Relaxed structures from a DFT study of the hcp Os(0001) / bcc W(110) junction

They can include metastable forms and reference structures, such as a clean host or a free molecule. Learned potentials proposed many of the starting structures, and made any amorphous part.

The stack (Os75W70), relaxed in r2SCAN under constraints:
145
Lattice="8.2239 0 0 1.4469 11.9658 0 0 0 34" pbc="T T F"
Os 2.752 1.594 6.5
Os 5.494 1.594 6.5
Os 8.235 1.594 6.5
Os 1.397 3.988 6.5
Os 4.138 3.988 6.5
Os 6.88 3.988 6.5
Os 2.783 6.381 6.5
Os 5.524 6.381 6.5
Os 8.265 6.381 6.5
Os 1.427 8.774 6.5
Os 4.169 8.774 6.5
Os 6.91 8.774 6.5
Os 2.813 11.167 6.5
Os 5.555 11.167 6.5
Os 8.296 11.167 6.5
Os 2.74 0.001 8.653
Os 5.482 0.001 8.653
Os 8.223 0.001 8.653
Os 1.385 2.394 8.653
Os 4.126 2.394 8.653
Os 6.868 2.394 8.653
Os 2.771 4.787 8.653
Os 5.512 4.787 8.653
Os 8.254 4.787 8.653
Os 1.416 7.181 8.653
Os 4.157 7.181 8.653
Os 6.898 7.181 8.653
Os 2.801 9.574 8.653
Os 5.543 9.574 8.653
Os 8.284 9.574 8.653
Os 2.736 1.583 10.811
Os 5.479 1.587 10.803
Os 8.229 1.598 10.8
Os 1.384 3.993 10.791
Os 4.117 3.973 10.789
Os 6.863 3.979 10.793
Os 2.797 6.395 10.795
Os 5.529 6.376 10.788
Os 8.274 6.383 10.801
Os 1.44 8.782 10.818
Os 4.186 8.789 10.808
Os 6.92 8.781 10.804
Os 2.817 11.163 10.822
Os 5.558 11.172 10.811
Os 8.3 11.173 10.809
Os 6.834 2.384 12.94
Os 2.751 4.8 12.926
Os 5.473 4.751 12.932
Os 8.223 4.777 12.915
Os 1.446 7.181 12.941
Os 4.21 7.204 12.947
Os 6.919 7.171 12.939
Os 0.004 0.02 12.981
Os 5.48 0.008 12.978
Os 1.358 2.419 12.959
Os 4.09 2.358 12.966
Os 2.838 9.563 12.984
Os 5.578 9.592 12.98
Os 8.309 9.584 12.967
Os 4.188 11.943 13.006
Os 4.023 3.926 15.048
Os 5.595 6.29 15.036
Os 2.646 1.56 15.126
Os 8.215 1.657 15.097
Os 6.792 3.954 15.087
Os 1.347 4.081 15.062
Os 2.862 6.434 15.051
Os 8.313 6.411 15.076
Os 1.447 8.728 15.129
Os 7.008 8.714 15.084
Os 2.783 11.102 15.148
Os 8.349 11.166 15.107
Os 5.463 1.585 15.155
Os 4.28 8.739 15.166
Os 5.601 11.149 15.19
W 0.578 0.752 17.448
W 3.733 1.698 17.42
W 6.722 2.477 17.405
W 1.494 3.254 17.44
W 4.665 4.295 17.439
W 7.561 5.089 17.351
W 2.231 5.84 17.409
W 8.36 7.698 17.427
W 3.107 8.468 17.426
W 6.189 9.381 17.447
W 4.132 11.076 17.416
W 7.186 11.897 17.426
W 5.304 6.88 17.456
W 9.292 10.221 17.451
W 7.265 0.378 19.7
W 2.101 1.215 19.69
W 5.146 2.096 19.69
W 8.173 2.936 19.682
W 2.997 3.791 19.667
W 6.035 4.662 19.689
W 0.815 5.495 19.678
W 3.849 6.363 19.676
W 6.891 7.223 19.684
W 1.694 8.056 19.692
W 4.733 8.946 19.697
W 7.784 9.79 19.7
W 2.614 10.619 19.694
W 5.662 11.503 19.692
W 0.558 0.804 21.931
W 3.601 1.665 21.934
W 6.642 2.518 21.933
W 1.458 3.366 21.925
W 4.497 4.228 21.929
W 7.534 5.079 21.928
W 2.346 5.927 21.929
W 5.384 6.791 21.926
W 8.423 7.641 21.929
W 3.238 8.494 21.937
W 6.282 9.353 21.935
W 9.324 10.205 21.933
W 4.144 11.064 21.942
W 7.186 11.919 21.938
W 7.259 0.379 24.187
W 2.076 1.233 24.187
W 5.116 2.088 24.187
W 8.157 2.943 24.187
W 2.973 3.797 24.187
W 6.014 4.652 24.187
W 0.83 5.507 24.187
W 3.871 6.361 24.187
W 6.911 7.216 24.187
W 1.728 8.071 24.187
W 4.768 8.926 24.187
W 7.808 9.78 24.187
W 2.625 10.635 24.187
W 5.665 11.49 24.187
W 0.555 0.806 26.437
W 3.596 1.661 26.437
W 6.636 2.515 26.437
W 1.453 3.37 26.437
W 4.493 4.225 26.437
W 7.534 5.079 26.437
W 2.35 5.934 26.437
W 5.391 6.789 26.437
W 8.431 7.643 26.437
W 3.248 8.498 26.437
W 6.288 9.353 26.437
W 9.329 10.208 26.437
W 4.145 11.062 26.437
W 7.186 11.917 26.437

The stack (Os74W70), relaxed in r2SCAN under constraints:
144
Lattice="8.2239 0 0 1.4469 11.9658 0 0 0 34" pbc="T T F"
Os 2.752 1.594 6.5
Os 5.494 1.594 6.5
Os 8.235 1.594 6.5
Os 1.397 3.988 6.5
Os 4.138 3.988 6.5
Os 6.88 3.988 6.5
Os 2.783 6.381 6.5
Os 5.524 6.381 6.5
Os 8.265 6.381 6.5
Os 1.427 8.774 6.5
Os 4.169 8.774 6.5
Os 6.91 8.774 6.5
Os 2.813 11.167 6.5
Os 5.555 11.167 6.5
Os 8.296 11.167 6.5
Os 2.74 0.001 8.653
Os 5.482 0.001 8.653
Os 8.223 0.001 8.653
Os 1.385 2.394 8.653
Os 4.126 2.394 8.653
Os 6.868 2.394 8.653
Os 2.771 4.787 8.653
Os 5.512 4.787 8.653
Os 8.254 4.787 8.653
Os 1.416 7.181 8.653
Os 4.157 7.181 8.653
Os 6.898 7.181 8.653
Os 2.801 9.574 8.653
Os 5.543 9.574 8.653
Os 8.284 9.574 8.653
Os 2.765 1.597 10.813
Os 5.503 1.596 10.823
Os 8.244 1.605 10.802
Os 1.392 3.998 10.797
Os 4.136 3.984 10.805
Os 6.87 3.984 10.817
Os 2.769 6.387 10.799
Os 5.514 6.374 10.799
Os 8.237 6.369 10.799
Os 1.417 8.765 10.79
Os 4.17 8.782 10.783
Os 6.903 8.768 10.787
Os 2.822 11.167 10.802
Os 5.571 11.168 10.805
Os 8.304 11.172 10.792
Os 0.04 0.019 12.935
Os 2.753 4.811 12.943
Os 1.353 7.157 12.936
Os 4.134 7.208 12.927
Os 2.794 9.567 12.907
Os 5.575 9.556 12.934
Os 8.252 9.551 12.929
Os 4.221 11.95 12.94
Os 1.408 2.425 12.963
Os 4.145 2.384 12.993
Os 6.884 2.388 12.993
Os 5.499 4.774 12.983
Os 8.223 4.773 12.967
Os 6.853 7.211 12.959
Os 6.981 11.958 12.978
Os 1.394 8.745 15.02
Os 4.117 8.821 15.048
Os 8.439 11.084 15.05
Os 2.808 1.47 15.116
Os 8.346 1.566 15.104
Os 4.097 3.996 15.095
Os 1.4 4.064 15.118
Os 2.73 6.426 15.083
Os 5.417 6.392 15.066
Os 8.152 6.36 15.122
Os 2.895 11.134 15.06
Os 5.626 11.151 15.107
Os 5.549 1.534 15.201
Os 6.842 3.951 15.185
W 6.921 8.772 17.164
W 1.115 0.274 17.405
W 4.139 1.081 17.416
W 7.203 1.943 17.41
W 2.03 2.765 17.386
W 5.164 3.641 17.421
W 8.226 4.496 17.398
W 3.004 5.257 17.399
W 6.183 6.196 17.414
W 0.947 7.11 17.351
W 3.917 7.793 17.367
W 1.724 9.706 17.358
W 4.673 10.416 17.369
W 7.655 11.361 17.402
W 4.523 5.764 19.647
W 7.573 6.64 19.628
W 2.369 7.489 19.629
W 5.418 8.33 19.585
W 8.411 9.2 19.576
W 3.232 10.036 19.636
W 6.256 10.889 19.627
W 9.296 11.766 19.643
W 2.67 0.636 19.651
W 5.717 1.504 19.67
W 0.547 2.368 19.661
W 3.598 3.197 19.658
W 6.653 4.062 19.666
W 1.475 4.926 19.651
W 1.17 0.213 21.883
W 4.214 1.065 21.891
W 7.256 1.924 21.896
W 2.075 2.781 21.891
W 5.116 3.639 21.896
W 8.16 4.499 21.891
W 2.979 5.35 21.884
W 6.018 6.208 21.879
W 9.058 7.064 21.877
W 3.875 7.909 21.875
W 6.913 8.765 21.863
W 1.723 9.618 21.872
W 4.763 10.465 21.876
W 7.801 11.32 21.879
W 2.697 0.644 24.137
W 5.738 1.499 24.137
W 0.554 2.354 24.137
W 3.595 3.208 24.137
W 6.635 4.063 24.137
W 1.452 4.918 24.137
W 4.492 5.773 24.137
W 7.533 6.627 24.137
W 2.349 7.482 24.137
W 5.39 8.337 24.137
W 8.43 9.191 24.137
W 3.247 10.046 24.137
W 6.287 10.901 24.137
W 9.328 11.755 24.137
W 1.177 0.217 26.387
W 4.218 1.072 26.387
W 7.258 1.926 26.387
W 2.075 2.781 26.387
W 5.115 3.636 26.387
W 8.156 4.49 26.387
W 2.972 5.345 26.387
W 6.013 6.2 26.387
W 9.053 7.055 26.387
W 3.87 7.909 26.387
W 6.91 8.764 26.387
W 1.727 9.619 26.387
W 4.767 10.473 26.387
W 7.808 11.328 26.387

The stack (Os75W69), relaxed in r2SCAN under constraints:
144
Lattice="8.2239 0 0 1.4469 11.9658 0 0 0 34" pbc="T T F"
Os 2.752 1.594 6.5
Os 5.494 1.594 6.5
Os 8.235 1.594 6.5
Os 1.397 3.988 6.5
Os 4.138 3.988 6.5
Os 6.88 3.988 6.5
Os 2.783 6.381 6.5
Os 5.524 6.381 6.5
Os 8.265 6.381 6.5
Os 1.427 8.774 6.5
Os 4.169 8.774 6.5
Os 6.91 8.774 6.5
Os 2.813 11.167 6.5
Os 5.555 11.167 6.5
Os 8.296 11.167 6.5
Os 2.74 0.001 8.653
Os 5.482 0.001 8.653
Os 8.223 0.001 8.653
Os 1.385 2.394 8.653
Os 4.126 2.394 8.653
Os 6.868 2.394 8.653
Os 2.771 4.787 8.653
Os 5.512 4.787 8.653
Os 8.254 4.787 8.653
Os 1.416 7.181 8.653
Os 4.157 7.181 8.653
Os 6.898 7.181 8.653
Os 2.801 9.574 8.653
Os 5.543 9.574 8.653
Os 8.284 9.574 8.653
Os 2.75 1.603 10.801
Os 5.492 1.589 10.808
Os 8.227 1.59 10.813
Os 1.366 3.977 10.807
Os 4.127 3.989 10.789
Os 6.869 3.984 10.804
Os 2.767 6.371 10.796
Os 5.53 6.39 10.792
Os 8.259 6.376 10.789
Os 1.439 8.776 10.802
Os 4.178 8.776 10.798
Os 6.93 8.779 10.812
Os 2.821 11.178 10.801
Os 5.565 11.168 10.808
Os 8.307 11.173 10.813
Os 4.113 2.419 12.947
Os 2.731 4.755 12.921
Os 5.481 4.802 12.922
Os 4.149 7.166 12.908
Os 2.839 9.592 12.937
Os 5.574 9.559 12.945
Os 2.762 0.024 12.95
Os 1.361 2.382 12.969
Os 6.853 2.379 12.991
Os 8.213 4.791 12.996
Os 1.403 7.161 12.97
Os 6.928 7.184 12.967
Os 8.334 9.589 12.963
Os 6.953 11.948 12.988
Os 1.463 11.964 12.991
Os 2.762 6.329 15.04
Os 2.773 1.638 15.113
Os 5.445 1.561 15.101
Os 1.301 3.951 15.143
Os 4.094 4.027 15.08
Os 6.774 4.005 15.075
Os 5.513 6.449 15.055
Os 8.274 6.381 15.113
Os 1.562 8.711 15.067
Os 4.238 8.733 15.059
Os 6.992 8.766 15.131
Os 5.584 11.085 15.108
Os 2.915 11.166 15.102
Os 8.208 1.554 15.179
Os 8.342 11.116 15.196
W 3.385 0.39 17.402
W 6.545 1.311 17.403
W 1.358 2.123 17.403
W 4.352 2.898 17.392
W 7.588 3.878 17.431
W 2.311 4.74 17.375
W 5.28 5.423 17.378
W 3.043 7.327 17.371
W 6.01 8.032 17.387
W 8.952 8.936 17.423
W 3.913 9.85 17.394
W 6.935 10.674 17.419
W 1.762 11.503 17.399
W 5.88 3.393 19.644
W 3.716 5.111 19.637
W 6.761 5.957 19.605
W 1.541 6.824 19.602
W 4.582 7.666 19.639
W 7.602 8.507 19.648
W 2.417 9.39 19.642
W 4.955 0.834 19.653
W 8.01 1.69 19.663
W 2.832 2.547 19.657
W 0.702 4.275 19.65
W 5.463 10.231 19.654
W 8.51 11.099 19.661
W 3.34 11.95 19.658
W 3.426 0.407 21.89
W 6.469 1.265 21.895
W 1.29 2.121 21.891
W 4.335 2.975 21.886
W 7.373 3.829 21.889
W 2.191 4.684 21.89
W 5.229 5.536 21.871
W 8.261 6.391 21.879
W 3.068 7.245 21.869
W 6.107 8.097 21.889
W 9.147 8.954 21.888
W 3.962 9.806 21.884
W 7.008 10.66 21.889
W 1.827 11.518 21.896
W 4.945 0.835 24.14
W 7.986 1.69 24.14
W 2.802 2.544 24.14
W 5.843 3.399 24.14
W 0.659 4.254 24.14
W 3.7 5.108 24.14
W 6.74 5.963 24.14
W 1.557 6.818 24.14
W 4.597 7.672 24.14
W 7.638 8.527 24.14
W 2.454 9.382 24.14
W 5.495 10.237 24.14
W 8.535 11.091 24.14
W 3.352 11.946 24.14
W 3.425 0.407 26.391
W 6.466 1.262 26.391
W 1.282 2.117 26.391
W 4.323 2.972 26.391
W 7.363 3.826 26.391
W 2.18 4.681 26.391
W 5.22 5.536 26.391
W 8.261 6.39 26.391
W 3.077 7.245 26.391
W 6.118 8.1 26.391
W 9.158 8.954 26.391
W 3.975 9.809 26.391
W 7.015 10.664 26.391
W 1.832 11.519 26.391

One of the parted halves (Os75), relaxed in r2SCAN with the first 30 atoms held:
75
Lattice="8.2239 0 0 1.4469 11.9658 0 0 0 34" pbc="T T F"
Os 2.752 1.594 6.5
Os 5.494 1.594 6.5
Os 8.235 1.594 6.5
Os 1.397 3.988 6.5
Os 4.138 3.988 6.5
Os 6.88 3.988 6.5
Os 2.783 6.381 6.5
Os 5.524 6.381 6.5
Os 8.265 6.381 6.5
Os 1.427 8.774 6.5
Os 4.169 8.774 6.5
Os 6.91 8.774 6.5
Os 2.813 11.167 6.5
Os 5.555 11.167 6.5
Os 8.296 11.167 6.5
Os 2.74 0.001 8.653
Os 5.482 0.001 8.653
Os 8.223 0.001 8.653
Os 1.385 2.394 8.653
Os 4.126 2.394 8.653
Os 6.868 2.394 8.653
Os 2.771 4.787 8.653
Os 5.512 4.787 8.653
Os 8.254 4.787 8.653
Os 1.416 7.181 8.653
Os 4.157 7.181 8.653
Os 6.898 7.181 8.653
Os 2.801 9.574 8.653
Os 5.543 9.574 8.653
Os 8.284 9.574 8.653
Os 2.752 1.593 10.809
Os 5.493 1.593 10.809
Os 8.234 1.593 10.809
Os 1.397 3.987 10.809
Os 4.138 3.987 10.808
Os 6.879 3.986 10.809
Os 2.782 6.379 10.809
Os 5.524 6.38 10.809
Os 8.265 6.38 10.809
Os 1.428 8.773 10.809
Os 4.169 8.773 10.809
Os 6.91 8.773 10.809
Os 2.813 11.166 10.809
Os 5.554 11.166 10.809
Os 8.296 11.166 10.809
Os 1.388 2.391 12.98
Os 4.129 2.392 12.98
Os 6.871 2.392 12.981
Os 2.775 4.784 12.981
Os 5.516 4.784 12.98
Os 8.257 4.785 12.981
Os 1.419 7.178 12.981
Os 4.16 7.177 12.981
Os 6.901 7.178 12.98
Os 2.805 9.571 12.98
Os 5.547 9.571 12.981
Os 8.288 9.57 12.981
Os 1.449 11.964 12.981
Os 4.19 11.964 12.981
Os 6.931 11.964 12.981
Os 2.759 1.588 15.051
Os 5.5 1.586 15.051
Os 8.24 1.586 15.052
Os 1.404 3.98 15.051
Os 4.144 3.981 15.051
Os 6.887 3.982 15.051
Os 2.789 6.373 15.051
Os 5.531 6.374 15.051
Os 8.272 6.374 15.051
Os 1.435 8.768 15.052
Os 4.175 8.766 15.051
Os 6.916 8.766 15.052
Os 2.82 11.161 15.052
Os 5.561 11.16 15.051
Os 8.302 11.16 15.052

One of the parted halves (W70), relaxed in r2SCAN with the first 28 atoms held:
70
Lattice="8.2239 0 0 1.4469 11.9658 0 0 0 34" pbc="T T F"
W 7.259 0.379 24.187
W 2.076 1.233 24.187
W 5.116 2.088 24.187
W 8.157 2.943 24.187
W 2.973 3.797 24.187
W 6.014 4.652 24.187
W 0.83 5.507 24.187
W 3.871 6.361 24.187
W 6.911 7.216 24.187
W 1.728 8.071 24.187
W 4.768 8.926 24.187
W 7.808 9.78 24.187
W 2.625 10.635 24.187
W 5.665 11.49 24.187
W 0.555 0.806 26.437
W 3.596 1.661 26.437
W 6.636 2.515 26.437
W 1.453 3.37 26.437
W 4.493 4.225 26.437
W 7.534 5.079 26.437
W 2.35 5.934 26.437
W 5.391 6.789 26.437
W 8.431 7.643 26.437
W 3.248 8.498 26.437
W 6.288 9.353 26.437
W 9.329 10.208 26.437
W 4.145 11.062 26.437
W 7.186 11.917 26.437
W 0.555 0.806 17.501
W 3.596 1.66 17.501
W 6.636 2.515 17.502
W 1.453 3.37 17.501
W 4.493 4.225 17.501
W 7.534 5.079 17.501
W 2.35 5.934 17.501
W 5.391 6.788 17.501
W 8.431 7.643 17.501
W 3.248 8.498 17.501
W 6.288 9.353 17.501
W 9.328 10.207 17.501
W 4.145 11.062 17.501
W 7.185 11.916 17.501
W 7.259 0.378 19.677
W 2.075 1.233 19.678
W 5.116 2.088 19.678
W 8.156 2.942 19.677
W 2.973 3.797 19.677
W 6.013 4.652 19.678
W 0.83 5.506 19.678
W 3.871 6.361 19.677
W 6.911 7.216 19.677
W 1.727 8.071 19.677
W 4.768 8.925 19.677
W 7.808 9.78 19.678
W 2.625 10.635 19.678
W 5.665 11.489 19.678
W 0.555 0.806 21.933
W 3.596 1.661 21.933
W 6.636 2.515 21.933
W 1.453 3.37 21.933
W 4.493 4.224 21.933
W 7.534 5.079 21.933
W 2.35 5.934 21.933
W 5.391 6.789 21.933
W 8.431 7.643 21.933
W 3.248 8.498 21.933
W 6.288 9.353 21.933
W 9.329 10.207 21.933
W 4.145 11.062 21.933
W 7.185 11.917 21.933
